Relaxed structures from a DFT study of an adatom of F on free-standing monolayer antimonene (buckled honeycomb)

They can include metastable forms and reference structures, such as a clean host or a free molecule. Learned potentials proposed many of the starting structures, and made any amorphous part.

A slab (FSb72, charge -1), relaxed in r2SCAN+rVV10:
73
Lattice="24.4254 0 0 -12.2127 21.153 0 0 0 18" pbc="T T F"
Sb 4.051 0.023 7.599
Sb 8.146 0.017 7.592
Sb 12.238 0.023 7.614
Sb 24.363 0.036 7.63
Sb -2.025 10.544 7.605
Sb 18.312 10.544 7.614
Sb 2.044 10.567 7.644
Sb -4.069 14.089 7.556
Sb 0.016 14.093 7.585
Sb 4.084 14.1 7.643
Sb 16.272 14.091 7.593
Sb -6.113 17.632 7.553
Sb -2.023 17.633 7.556
Sb 2.069 17.635 7.605
Sb 14.219 17.633 7.599
Sb 16.345 0.035 7.652
Sb 2.019 3.533 7.671
Sb 6.107 3.533 7.651
Sb 10.187 3.533 7.661
Sb 14.271 3.533 7.693
Sb -0.001 7.029 7.675
Sb 4.072 7.047 7.68
Sb 12.219 7.048 7.697
Sb 16.289 7.028 7.692
Sb 20.354 6.981 7.652
Sb 8.146 7.053 7.688
Sb 6.114 10.572 7.68
Sb 10.178 10.572 7.688
Sb 14.247 10.565 7.661
Sb 8.146 14.103 7.679
Sb 12.207 14.098 7.651
Sb 6.126 17.64 7.674
Sb 10.163 17.638 7.671
Sb 20.358 0.032 7.791
Sb 18.351 3.508 7.803
Sb 22.365 3.508 7.791
Sb 2.006 1.151 9.236
Sb 6.105 1.156 9.227
Sb 10.18 1.156 9.236
Sb -2.062 8.213 9.248
Sb -4.066 11.75 9.192
Sb -0.011 11.758 9.223
Sb 16.302 11.76 9.236
Sb -6.097 15.281 9.171
Sb -2.039 15.279 9.168
Sb 2.025 15.284 9.223
Sb 14.264 15.288 9.228
Sb -8.142 18.803 9.183
Sb -4.069 18.794 9.17
Sb 0.004 18.8 9.192
Sb 4.07 18.832 9.248
Sb 12.219 18.84 9.236
Sb 14.277 1.152 9.259
Sb 0.017 4.706 9.33
Sb 4.071 4.686 9.282
Sb 8.143 4.687 9.282
Sb 12.216 4.687 9.299
Sb 16.277 4.705 9.347
Sb 2.027 8.23 9.28
Sb 6.104 8.224 9.299
Sb 10.181 8.224 9.309
Sb 14.262 8.23 9.299
Sb 18.354 8.214 9.259
Sb 4.063 11.757 9.269
Sb 8.143 11.755 9.299
Sb 12.225 11.758 9.282
Sb 6.099 15.283 9.279
Sb 10.19 15.285 9.281
Sb 8.146 18.786 9.329
Sb 18.36 1.19 9.455
Sb 22.352 1.198 9.454
Sb 20.363 4.658 9.456
F 20.386 2.335 10.447

A slab (FSb72, charge -1), relaxed in HSE06:
73
Lattice="24.4802 0 0 -12.2401 21.2005 0 0 0 18" pbc="T T F"
Sb 4.059 0.024 7.612
Sb 8.16 0.017 7.607
Sb 12.259 0.024 7.622
Sb 24.416 0.037 7.639
Sb -2.032 10.573 7.614
Sb 18.35 10.572 7.62
Sb -4.081 14.124 7.571
Sb 0.013 14.127 7.601
Sb 16.306 14.126 7.606
Sb -6.129 17.673 7.571
Sb -2.031 17.674 7.572
Sb 2.069 17.675 7.616
Sb 14.25 17.674 7.612
Sb 16.377 0.036 7.652
Sb 2.025 3.542 7.677
Sb 6.119 3.543 7.667
Sb 10.205 3.543 7.674
Sb 14.297 3.542 7.693
Sb -0.002 7.049 7.678
Sb 16.32 7.048 7.691
Sb 20.398 6.999 7.65
Sb 4.08 7.067 7.696
Sb 8.161 7.071 7.708
Sb 12.241 7.067 7.708
Sb 2.047 10.594 7.66
Sb 6.125 10.598 7.702
Sb 10.197 10.598 7.708
Sb 14.274 10.592 7.673
Sb 4.09 14.133 7.661
Sb 8.161 14.135 7.696
Sb 12.231 14.131 7.666
Sb 6.135 17.679 7.679
Sb 10.185 17.676 7.677
Sb 20.402 0.029 7.78
Sb 18.386 3.519 7.788
Sb 22.416 3.519 7.78
Sb 2.008 1.157 9.232
Sb 6.115 1.16 9.229
Sb 10.201 1.16 9.235
Sb 14.306 1.157 9.248
Sb -2.07 8.232 9.238
Sb 18.392 8.233 9.245
Sb -4.079 11.777 9.189
Sb -0.016 11.785 9.224
Sb 16.337 11.787 9.233
Sb -6.114 15.317 9.174
Sb -2.046 15.315 9.172
Sb 2.026 15.322 9.225
Sb 14.293 15.325 9.228
Sb -8.164 18.848 9.185
Sb -4.081 18.838 9.174
Sb 0.002 18.845 9.191
Sb 4.077 18.877 9.24
Sb 12.242 18.883 9.232
Sb 0.013 4.718 9.314
Sb 4.075 4.698 9.282
Sb 8.159 4.698 9.286
Sb 12.244 4.699 9.294
Sb 16.312 4.717 9.328
Sb 2.027 8.249 9.279
Sb 6.114 8.243 9.307
Sb 10.203 8.244 9.314
Sb 14.293 8.249 9.294
Sb 4.068 11.786 9.276
Sb 8.159 11.785 9.307
Sb 12.251 11.787 9.285
Sb 6.11 15.322 9.28
Sb 10.209 15.322 9.282
Sb 8.161 18.832 9.315
Sb 18.403 1.198 9.431
Sb 22.391 1.207 9.436
Sb 20.405 4.667 9.43
F 20.425 2.34 10.429

A slab (FSb72, charge -2, net moment 1 μB), relaxed in r2SCAN+rVV10:
73
Lattice="24.4254 0 0 -12.2127 21.153 0 0 0 18" pbc="T T F"
Sb -0.006 14.107 7.524
Sb -2.036 17.625 7.525
Sb 2.023 17.625 7.534
Sb 3.995 0.043 7.63
Sb 8.126 0.034 7.603
Sb 12.205 0.04 7.632
Sb 16.284 0.033 7.613
Sb 20.416 0.042 7.634
Sb -0.007 6.969 7.64
Sb -2.065 10.55 7.593
Sb 2.051 10.55 7.602
Sb -4.112 14.081 7.604
Sb 4.097 14.081 7.621
Sb -6.145 17.62 7.584
Sb 6.13 17.62 7.603
Sb 10.177 3.523 7.703
Sb 14.229 3.522 7.704
Sb 18.325 3.548 7.681
Sb 6.081 3.552 7.682
Sb 4.076 7.021 7.682
Sb 8.113 7.037 7.687
Sb 12.202 7.037 7.69
Sb 16.292 7.035 7.678
Sb 20.332 7.019 7.671
Sb 6.1 10.581 7.693
Sb 10.158 10.577 7.681
Sb 14.246 10.576 7.673
Sb 18.307 10.581 7.676
Sb 8.124 14.092 7.684
Sb 12.201 14.121 7.659
Sb 16.28 14.092 7.666
Sb 10.195 17.628 7.661
Sb 14.208 17.629 7.652
Sb -0.013 0.043 7.799
Sb -2.01 3.5 7.809
Sb 1.987 3.501 7.811
Sb 6.07 1.146 9.23
Sb 18.343 1.147 9.235
Sb -2.011 8.216 9.225
Sb 1.991 8.216 9.233
Sb -4.057 11.756 9.244
Sb -0.011 11.753 9.156
Sb -6.1 15.294 9.237
Sb -2.009 15.296 9.153
Sb 1.988 15.297 9.162
Sb -8.144 18.833 9.211
Sb -4.08 18.797 9.154
Sb -0.01 18.755 9.167
Sb 4.062 18.799 9.168
Sb 8.129 18.84 9.224
Sb 10.159 1.148 9.269
Sb 14.248 1.149 9.274
Sb 4.086 4.713 9.342
Sb 8.105 4.705 9.311
Sb 12.203 4.696 9.322
Sb 16.302 4.707 9.308
Sb 20.318 4.716 9.338
Sb 6.089 8.2 9.307
Sb 10.168 8.226 9.29
Sb 14.242 8.227 9.283
Sb 18.319 8.202 9.293
Sb 4.037 11.756 9.26
Sb 8.13 11.753 9.307
Sb 12.205 11.755 9.273
Sb 16.279 11.755 9.291
Sb 6.082 15.294 9.258
Sb 10.188 15.295 9.286
Sb 14.222 15.296 9.275
Sb 12.205 18.766 9.319
Sb 1.993 1.184 9.455
Sb 22.427 1.196 9.472
Sb -0.013 4.664 9.46
F -0.041 2.32 10.476

A slab (FSb72, charge +1), relaxed in HSE06:
73
Lattice="24.4802 0 0 -12.2401 21.2005 0 0 0 18" pbc="T T F"
Sb 8.157 7.065 7.342
Sb 12.241 7.064 7.339
Sb 6.117 10.608 7.315
Sb 10.199 10.614 7.294
Sb 14.281 10.607 7.304
Sb -8.138 14.134 7.33
Sb 4.057 14.135 7.345
Sb 8.164 14.172 7.304
Sb 12.233 14.172 7.297
Sb -10.202 17.719 7.348
Sb 6.099 3.526 7.424
Sb 10.2 3.521 7.36
Sb 14.3 3.524 7.427
Sb 4.088 7.063 7.415
Sb 16.31 7.06 7.408
Sb -6.08 10.564 7.373
Sb 2 10.566 7.386
Sb -4.067 14.114 7.397
Sb -0.01 14.114 7.406
Sb -6.118 17.678 7.385
Sb -2.039 17.658 7.401
Sb 2.039 17.678 7.399
Sb 6.12 17.72 7.361
Sb -4.089 21.195 7.396
Sb 0.008 21.194 7.401
Sb 4.039 0.033 7.485
Sb 16.361 0.032 7.497
Sb -2.044 3.894 7.476
Sb -4.018 7.002 7.546
Sb -0.061 7.005 7.549
Sb -2.039 10.548 7.475
Sb 10.199 17.751 7.461
Sb 2.022 3.536 7.589
Sb 18.376 3.534 7.595
Sb 20.488 0.128 7.771
Sb 24.392 0.128 7.763
Sb 10.201 8.267 8.929
Sb 8.167 11.803 8.909
Sb 12.235 11.803 8.902
Sb 16.312 11.757 8.939
Sb 6.127 15.314 8.936
Sb 14.275 15.314 8.923
Sb 6.139 1.172 9.044
Sb 10.198 1.179 8.995
Sb 8.176 4.719 8.977
Sb 12.223 4.72 8.977
Sb 18.322 8.236 9.042
Sb 6.154 8.278 8.97
Sb 14.246 8.28 8.962
Sb -4.099 11.761 9.036
Sb 0.015 11.761 9.044
Sb 4.088 11.757 8.954
Sb -6.13 15.299 8.981
Sb -2.042 15.298 9.02
Sb 2.047 15.299 8.995
Sb 10.202 15.298 8.958
Sb -8.169 18.815 9.018
Sb -4.081 18.836 9.011
Sb -0.004 18.837 9.017
Sb 4.088 18.816 9.032
Sb 14.258 1.173 9.052
Sb 4.126 4.746 9.09
Sb 16.272 4.748 9.092
Sb 2.076 8.234 9.052
Sb 8.119 18.77 9.123
Sb 12.285 18.77 9.115
Sb 2.103 1.191 9.241
Sb -2.042 8.228 9.181
Sb 18.298 1.192 9.251
Sb -0.014 4.653 9.26
Sb 20.41 4.654 9.264
Sb 22.445 0.944 9.704
F 10.21 20.45 10.706

A slab (FSb72, net moment 1 μB), relaxed in HSE06:
73
Lattice="24.4802 0 0 -12.2401 21.2005 0 0 0 18" pbc="T T F"
Sb 8.142 0.012 7.318
Sb 12.248 0.011 7.332
Sb 10.2 3.546 7.349
Sb 14.268 10.594 7.347
Sb 18.354 10.587 7.33
Sb -4.089 14.136 7.293
Sb 0.005 14.131 7.326
Sb 16.301 14.143 7.316
Sb -6.146 17.682 7.31
Sb -2.046 17.674 7.294
Sb 4.05 0.016 7.383
Sb 16.361 0.013 7.432
Sb 6.106 3.547 7.386
Sb 14.303 3.541 7.402
Sb 16.324 7.043 7.401
Sb 20.409 7.024 7.431
Sb 4.066 7.063 7.437
Sb 8.15 7.075 7.389
Sb 12.237 7.068 7.375
Sb -2.038 10.582 7.355
Sb 2.039 10.59 7.389
Sb 6.116 10.603 7.405
Sb 10.187 10.605 7.389
Sb 4.088 14.139 7.389
Sb 8.156 14.148 7.437
Sb 12.221 14.138 7.386
Sb 2.056 17.674 7.357
Sb 14.251 17.685 7.382
Sb -12.151 21.149 7.367
Sb 2.004 3.556 7.502
Sb -0.011 7.033 7.487
Sb 6.143 17.694 7.488
Sb 10.162 17.687 7.502
Sb 18.4 3.51 7.597
Sb 20.456 0.04 7.744
Sb 22.434 3.465 7.744
Sb 10.191 1.175 8.931
Sb -4.092 11.794 8.922
Sb 16.318 11.787 8.929
Sb -6.126 15.317 8.905
Sb -2.054 15.319 8.903
Sb -4.088 18.846 8.907
Sb -0.02 18.847 8.924
Sb 2.012 1.157 9.045
Sb 6.127 1.177 8.968
Sb 14.265 1.172 8.986
Sb 4.102 4.71 9.049
Sb 8.168 4.708 8.978
Sb 12.232 4.71 8.977
Sb 6.122 8.25 9.016
Sb 10.2 8.245 8.989
Sb -2.066 8.272 9.028
Sb 2.037 8.266 9.041
Sb 14.277 8.253 8.976
Sb 18.358 8.261 8.984
Sb -0.015 11.793 8.959
Sb 4.068 11.785 8.998
Sb 8.157 11.774 9.016
Sb 12.247 11.773 8.977
Sb 2.019 15.316 8.96
Sb 6.1 15.303 9.042
Sb 10.213 15.293 9.049
Sb 14.285 15.305 8.967
Sb -8.165 18.847 8.964
Sb 4.044 18.853 9.029
Sb 12.244 18.879 9.045
Sb 16.284 4.732 9.073
Sb 18.277 1.167 9.22
Sb 0.042 4.75 9.197
Sb 20.368 4.789 9.219
Sb 8.148 18.789 9.198
Sb 22.276 1.272 9.571
F 20.867 2.086 10.707

A slab (FSb72, net moment 1 μB), relaxed in HSE06:
73
Lattice="24.4802 0 0 -12.2401 21.2005 0 0 0 18" pbc="T T F"
Sb -6.121 10.613 7.308
Sb -2.039 10.603 7.299
Sb 2.044 10.613 7.306
Sb 6.134 10.629 7.34
Sb 14.27 10.628 7.342
Sb -8.175 14.17 7.327
Sb -4.082 14.159 7.283
Sb 0.005 14.159 7.282
Sb 4.098 14.171 7.326
Sb -2.038 17.706 7.315
Sb 8.151 0.037 7.377
Sb 12.252 0.038 7.378
Sb 6.109 3.556 7.426
Sb 10.202 3.561 7.39
Sb 14.294 3.556 7.427
Sb -2.039 3.667 7.374
Sb -4.077 7.065 7.378
Sb 0 7.065 7.377
Sb 4.086 7.081 7.375
Sb 8.164 7.087 7.375
Sb 12.24 7.087 7.376
Sb 16.317 7.081 7.378
Sb 10.202 10.632 7.368
Sb 8.181 14.185 7.404
Sb 12.223 14.185 7.405
Sb -10.233 17.731 7.438
Sb -6.135 17.712 7.351
Sb 2.058 17.712 7.35
Sb 6.156 17.731 7.437
Sb 4.044 0.04 7.486
Sb 16.359 0.04 7.486
Sb 2.041 3.523 7.501
Sb 18.361 3.523 7.502
Sb 10.202 17.747 7.608
Sb 20.466 0.062 7.753
Sb 24.418 0.062 7.753
Sb -4.076 11.804 8.895
Sb -0.001 11.804 8.894
Sb 4.074 11.804 8.922
Sb 16.329 11.804 8.924
Sb -6.109 15.326 8.916
Sb -2.038 15.329 8.891
Sb 2.032 15.326 8.915
Sb -4.071 18.859 8.949
Sb -0.005 18.858 8.949
Sb 6.14 1.2 9.033
Sb 10.202 1.198 8.984
Sb 14.263 1.2 9.033
Sb -0.029 4.734 9.046
Sb 8.168 4.744 9.001
Sb 12.235 4.744 9.003
Sb 20.432 4.734 9.046
Sb 4.093 4.766 9.041
Sb 16.31 4.766 9.042
Sb -2.038 8.274 8.957
Sb 2.045 8.286 8.958
Sb 6.124 8.286 8.966
Sb 10.201 8.277 8.977
Sb 14.279 8.286 8.968
Sb 18.358 8.286 8.96
Sb 8.155 11.803 8.973
Sb 12.247 11.803 8.974
Sb 6.107 15.334 8.986
Sb 14.296 15.334 8.987
Sb -8.145 18.843 9.029
Sb 4.068 18.843 9.028
Sb 10.202 15.301 9.08
Sb 2.099 1.23 9.201
Sb 18.305 1.23 9.201
Sb 8.109 18.812 9.229
Sb 12.294 18.812 9.229
Sb 22.442 1.024 9.581
F 10.201 20.597 10.718

A slab (FSb72, charge -1), relaxed in HSE06:
73
Lattice="24.4802 0 0 -12.2401 21.2005 0 0 0 18" pbc="T T F"
Sb -2.04 10.585 7.549
Sb -4.089 14.138 7.528
Sb 0.008 14.137 7.527
Sb 8.156 0.025 7.636
Sb 12.242 0.025 7.631
Sb 22.441 3.455 7.621
Sb 0.013 7.035 7.613
Sb 20.388 7.035 7.608
Sb 2.055 10.589 7.592
Sb 18.345 10.591 7.588
Sb 4.109 14.139 7.581
Sb 16.291 14.14 7.583
Sb -6.14 17.694 7.569
Sb -2.041 17.689 7.551
Sb 2.059 17.693 7.564
Sb 6.18 17.702 7.623
Sb 14.221 17.703 7.627
Sb 4.06 0.023 7.663
Sb 16.34 0.022 7.653
Sb 2.041 3.527 7.684
Sb 6.117 3.549 7.706
Sb 14.281 3.549 7.696
Sb 18.36 3.527 7.674
Sb 10.199 3.553 7.709
Sb 4.087 7.068 7.68
Sb 8.163 7.072 7.725
Sb 12.235 7.072 7.72
Sb 16.312 7.069 7.671
Sb 6.133 10.6 7.665
Sb 10.199 10.603 7.703
Sb 14.267 10.602 7.662
Sb 8.18 14.151 7.669
Sb 12.22 14.151 7.669
Sb 20.436 0.011 7.786
Sb 24.446 0.012 7.79
Sb 10.2 17.72 7.787
Sb -4.072 11.79 9.145
Sb -0.01 11.791 9.146
Sb -6.117 15.319 9.145
Sb -2.04 15.312 9.123
Sb 2.037 15.32 9.142
Sb -0.049 4.689 9.228
Sb 20.447 4.689 9.223
Sb -2.041 8.244 9.176
Sb 2.017 8.26 9.232
Sb 18.382 8.259 9.226
Sb 4.062 11.8 9.211
Sb 16.338 11.799 9.209
Sb 6.108 15.345 9.214
Sb 14.292 15.344 9.217
Sb -8.177 18.83 9.207
Sb -4.081 18.831 9.181
Sb 0.002 18.832 9.176
Sb 4.096 18.831 9.199
Sb 2.057 1.193 9.316
Sb 6.118 1.165 9.269
Sb 10.201 1.163 9.261
Sb 14.283 1.166 9.259
Sb 18.342 1.194 9.307
Sb 4.063 4.722 9.297
Sb 8.156 4.712 9.323
Sb 12.246 4.712 9.317
Sb 16.337 4.721 9.285
Sb 6.106 8.263 9.296
Sb 10.201 8.259 9.325
Sb 14.294 8.263 9.29
Sb 8.151 11.8 9.28
Sb 12.25 11.8 9.279
Sb 10.2 15.313 9.31
Sb 8.159 18.872 9.403
Sb 12.239 18.871 9.405
Sb 22.439 1.086 9.496
F 10.198 20.214 10.473

A slab (FSb72, charge -1), relaxed in HSE06:
73
Lattice="24.4802 0 0 -12.2401 21.2005 0 0 0 18" pbc="T T F"
Sb -4.083 14.121 7.498
Sb 0.016 14.124 7.52
Sb -6.135 17.676 7.503
Sb -2.031 17.676 7.497
Sb 4.05 0.031 7.571
Sb 8.16 0.021 7.551
Sb 12.266 0.028 7.581
Sb 24.399 0.047 7.618
Sb 6.121 3.541 7.628
Sb 10.214 3.546 7.64
Sb -2.034 10.564 7.559
Sb 2.051 10.585 7.593
Sb 6.132 10.593 7.646
Sb 14.277 10.583 7.641
Sb 18.349 10.564 7.584
Sb 4.099 14.132 7.592
Sb 12.234 14.129 7.628
Sb 16.302 14.123 7.553
Sb 2.074 17.68 7.558
Sb 14.239 17.677 7.571
Sb 16.381 0.042 7.658
Sb 2.022 3.539 7.66
Sb 14.311 3.543 7.695
Sb -0.004 7.036 7.654
Sb 16.327 7.036 7.696
Sb 20.394 6.993 7.658
Sb 4.082 7.058 7.653
Sb 8.166 7.068 7.668
Sb 12.247 7.063 7.687
Sb 10.202 10.594 7.668
Sb 8.169 14.136 7.652
Sb 6.144 17.686 7.654
Sb 10.186 17.68 7.659
Sb 20.42 0.031 7.812
Sb 18.403 3.508 7.829
Sb 22.423 3.5 7.812
Sb -4.074 11.785 9.132
Sb -6.11 15.318 9.106
Sb -2.043 15.313 9.091
Sb 2.027 15.316 9.149
Sb -8.163 18.846 9.131
Sb -4.081 18.833 9.105
Sb -0.003 18.836 9.13
Sb 2.001 1.149 9.205
Sb 6.118 1.154 9.183
Sb 10.199 1.154 9.188
Sb 14.292 1.151 9.24
Sb 4.083 4.696 9.25
Sb 8.161 4.696 9.247
Sb -2.058 8.245 9.215
Sb 18.39 8.247 9.242
Sb 2.032 8.253 9.231
Sb -0.01 11.788 9.15
Sb 4.068 11.785 9.208
Sb 12.253 11.785 9.248
Sb 16.34 11.792 9.191
Sb 6.108 15.314 9.231
Sb 10.214 15.316 9.249
Sb 14.299 15.325 9.184
Sb 4.07 18.86 9.214
Sb 12.246 18.893 9.204
Sb 0.028 4.721 9.315
Sb 12.241 4.698 9.277
Sb 16.316 4.713 9.348
Sb 6.115 8.244 9.259
Sb 10.201 8.244 9.28
Sb 14.292 8.25 9.278
Sb 8.158 11.783 9.259
Sb 8.165 18.815 9.315
Sb 18.383 1.164 9.442
Sb 20.424 4.697 9.442
Sb 22.365 1.221 9.513
F 20.572 2.258 10.503

A slab (FSb72, charge +1), relaxed in rev-vdW-DF2:
73
Lattice="24.5874 0 0 -12.2937 21.2933 0 0 0 18" pbc="T T F"
Sb -2.047 3.948 7.653
Sb -11.948 21.094 7.651
Sb 7.849 21.091 7.658
Sb 2.115 3.586 7.915
Sb 18.377 3.585 7.923
Sb 10.245 17.669 7.918
Sb -4.109 7.195 8.121
Sb 0.014 7.195 8.119
Sb -10.165 17.684 8.118
Sb 6.069 17.685 8.125
Sb -8.103 21.255 8.117
Sb 4.008 21.254 8.127
Sb 6.187 3.541 8.177
Sb 14.306 3.54 8.185
Sb 4.112 7.134 8.176
Sb 8.201 7.099 8.229
Sb 12.292 7.098 8.232
Sb 16.38 7.133 8.182
Sb 10.246 10.642 8.229
Sb 8.171 14.166 8.179
Sb 12.32 14.165 8.178
Sb 10.247 3.531 8.271
Sb -6.135 10.682 8.324
Sb -2.048 10.696 8.344
Sb 2.04 10.683 8.322
Sb 6.134 10.655 8.268
Sb 14.358 10.654 8.269
Sb -8.157 14.186 8.322
Sb 4.062 14.187 8.325
Sb -6.102 17.719 8.343
Sb 2.008 17.72 8.349
Sb -4.069 21.265 8.324
Sb -0.024 21.265 8.328
Sb 22.538 1.183 8.391
Sb -4.083 14.203 8.431
Sb -0.012 14.203 8.432
Sb -2.047 17.728 8.433
Sb 2.006 1.205 9.539
Sb 18.487 1.204 9.548
Sb 0 4.682 9.541
Sb 20.495 4.682 9.543
Sb 8.24 18.953 9.546
Sb 12.254 18.955 9.54
Sb 4.057 4.707 9.728
Sb 16.435 4.707 9.736
Sb 10.246 15.425 9.73
Sb -2.047 8.235 9.845
Sb -8.234 18.95 9.842
Sb 6.119 1.203 9.858
Sb 14.371 1.203 9.866
Sb 8.182 4.737 9.877
Sb 12.309 4.737 9.881
Sb 2.055 8.246 9.858
Sb 18.438 8.246 9.862
Sb 6.146 8.264 9.876
Sb 10.246 8.28 9.878
Sb 14.346 8.265 9.88
Sb 8.21 11.838 9.877
Sb 12.282 11.839 9.877
Sb 6.18 15.391 9.862
Sb 14.312 15.392 9.858
Sb 4.139 18.949 9.851
Sb 10.245 1.202 9.966
Sb -4.104 11.806 10.029
Sb 0.009 11.805 10.029
Sb 4.117 11.818 9.962
Sb 16.375 11.819 9.963
Sb -6.17 15.383 10.028
Sb 2.074 15.382 10.032
Sb -4.114 18.944 10.029
Sb 0.017 18.944 10.033
Sb -2.048 15.377 10.099
F 22.542 1.182 10.349

A slab (FSb72, net moment 1 μB), relaxed in rev-vdW-DF2:
73
Lattice="24.5874 0 0 -12.2937 21.2933 0 0 0 18" pbc="T T F"
Sb 8.189 0.015 7.437
Sb 12.301 0.015 7.437
Sb -2.05 3.564 7.441
Sb -2.049 10.608 7.395
Sb 2.049 10.626 7.402
Sb 18.44 10.626 7.402
Sb 6.161 10.656 7.436
Sb 14.328 10.656 7.436
Sb -4.099 14.184 7.36
Sb 0.002 14.184 7.361
Sb 4.115 14.208 7.402
Sb 16.375 14.208 7.402
Sb -6.158 17.758 7.404
Sb -2.049 17.753 7.377
Sb 2.061 17.758 7.404
Sb 4.071 0.016 7.519
Sb 16.419 0.017 7.519
Sb 6.137 3.557 7.503
Sb 10.245 3.56 7.471
Sb 14.352 3.557 7.503
Sb -0.002 7.049 7.472
Sb 20.491 7.049 7.472
Sb 4.106 7.096 7.474
Sb 8.2 7.103 7.476
Sb 12.29 7.103 7.476
Sb 16.383 7.096 7.474
Sb 10.245 10.662 7.466
Sb 8.216 14.231 7.473
Sb 12.273 14.23 7.474
Sb 6.186 17.794 7.471
Sb 14.304 17.794 7.472
Sb 2.057 3.528 7.558
Sb 18.432 3.528 7.559
Sb 10.245 17.82 7.64
Sb 20.557 0.065 7.74
Sb 24.521 0.064 7.739
Sb -4.093 11.823 9.019
Sb -0.005 11.823 9.019
Sb 4.089 11.834 9.045
Sb 16.4 11.835 9.045
Sb -6.136 15.369 9.017
Sb -2.049 15.369 8.996
Sb 2.038 15.369 9.018
Sb -4.092 18.914 9.04
Sb -0.006 18.914 9.04
Sb 6.163 1.174 9.122
Sb 10.245 1.174 9.085
Sb 14.327 1.174 9.122
Sb -0.05 4.679 9.146
Sb 8.203 4.738 9.123
Sb 12.287 4.738 9.123
Sb 20.538 4.68 9.146
Sb -2.049 8.261 9.086
Sb 2.047 8.286 9.091
Sb 6.151 8.304 9.101
Sb 10.245 8.296 9.112
Sb 14.338 8.304 9.101
Sb 18.442 8.286 9.091
Sb 8.19 11.848 9.096
Sb 12.299 11.848 9.097
Sb 6.137 15.398 9.08
Sb 14.353 15.397 9.08
Sb -8.186 18.901 9.099
Sb 4.089 18.901 9.099
Sb 4.109 4.757 9.158
Sb 16.38 4.757 9.158
Sb 10.245 15.37 9.17
Sb 2.099 1.196 9.255
Sb 18.391 1.196 9.256
Sb 8.154 18.908 9.29
Sb 12.336 18.908 9.29
Sb 22.54 1.03 9.604
F 10.244 20.525 10.64

A slab (FSb72, charge -1), relaxed in rev-vdW-DF2:
73
Lattice="24.5874 0 0 -12.2937 21.2933 0 0 0 18" pbc="T T F"
Sb -4.099 14.186 7.545
Sb -2.04 17.751 7.545
Sb 4.078 0.027 7.605
Sb 8.194 0.022 7.596
Sb 12.311 0.026 7.592
Sb 16.449 0.032 7.601
Sb 24.528 0.034 7.608
Sb 20.49 7.032 7.6
Sb -2.035 10.618 7.593
Sb 18.427 10.62 7.592
Sb 0.019 14.185 7.591
Sb 16.372 14.187 7.596
Sb 2.081 17.747 7.594
Sb 14.31 17.748 7.605
Sb -6.159 17.752 7.551
Sb 20.494 0.028 7.736
Sb 18.469 3.532 7.729
Sb 22.517 3.532 7.735
Sb 2.039 3.561 7.675
Sb 6.146 3.564 7.686
Sb 10.244 3.565 7.678
Sb 14.354 3.562 7.661
Sb 0.007 7.081 7.67
Sb 4.104 7.1 7.731
Sb 12.287 7.102 7.721
Sb 16.386 7.082 7.66
Sb 2.064 10.638 7.681
Sb 14.329 10.64 7.678
Sb 4.113 14.188 7.682
Sb 8.197 14.189 7.732
Sb 12.28 14.189 7.686
Sb 6.165 17.747 7.671
Sb 10.23 17.747 7.675
Sb 8.195 7.107 7.753
Sb 6.155 10.642 7.755
Sb 10.237 10.643 7.754
Sb 14.378 1.159 9.239
Sb -2.089 8.263 9.242
Sb 18.479 8.262 9.238
Sb -4.098 11.827 9.193
Sb -6.137 15.383 9.184
Sb -2.057 15.383 9.18
Sb -8.198 18.929 9.204
Sb -4.097 18.917 9.184
Sb 0.002 18.929 9.194
Sb 4.094 18.971 9.243
Sb 2.009 1.158 9.251
Sb 6.143 1.158 9.262
Sb 10.251 1.159 9.254
Sb -0.002 4.731 9.328
Sb 4.088 4.711 9.335
Sb 8.198 4.71 9.344
Sb 12.307 4.712 9.322
Sb 16.395 4.731 9.316
Sb 2.025 8.282 9.331
Sb 14.367 8.28 9.322
Sb -0.024 11.838 9.254
Sb 4.079 11.841 9.345
Sb 12.314 11.839 9.345
Sb 16.416 11.837 9.253
Sb 2.03 15.395 9.254
Sb 6.134 15.399 9.332
Sb 10.258 15.398 9.335
Sb 14.363 15.395 9.262
Sb 8.196 18.93 9.329
Sb 12.296 18.975 9.251
Sb 18.482 1.206 9.411
Sb 22.488 1.213 9.428
Sb 20.491 4.685 9.411
Sb 6.139 8.276 9.391
Sb 10.255 8.275 9.386
Sb 8.196 11.839 9.391
F 20.507 2.358 10.455
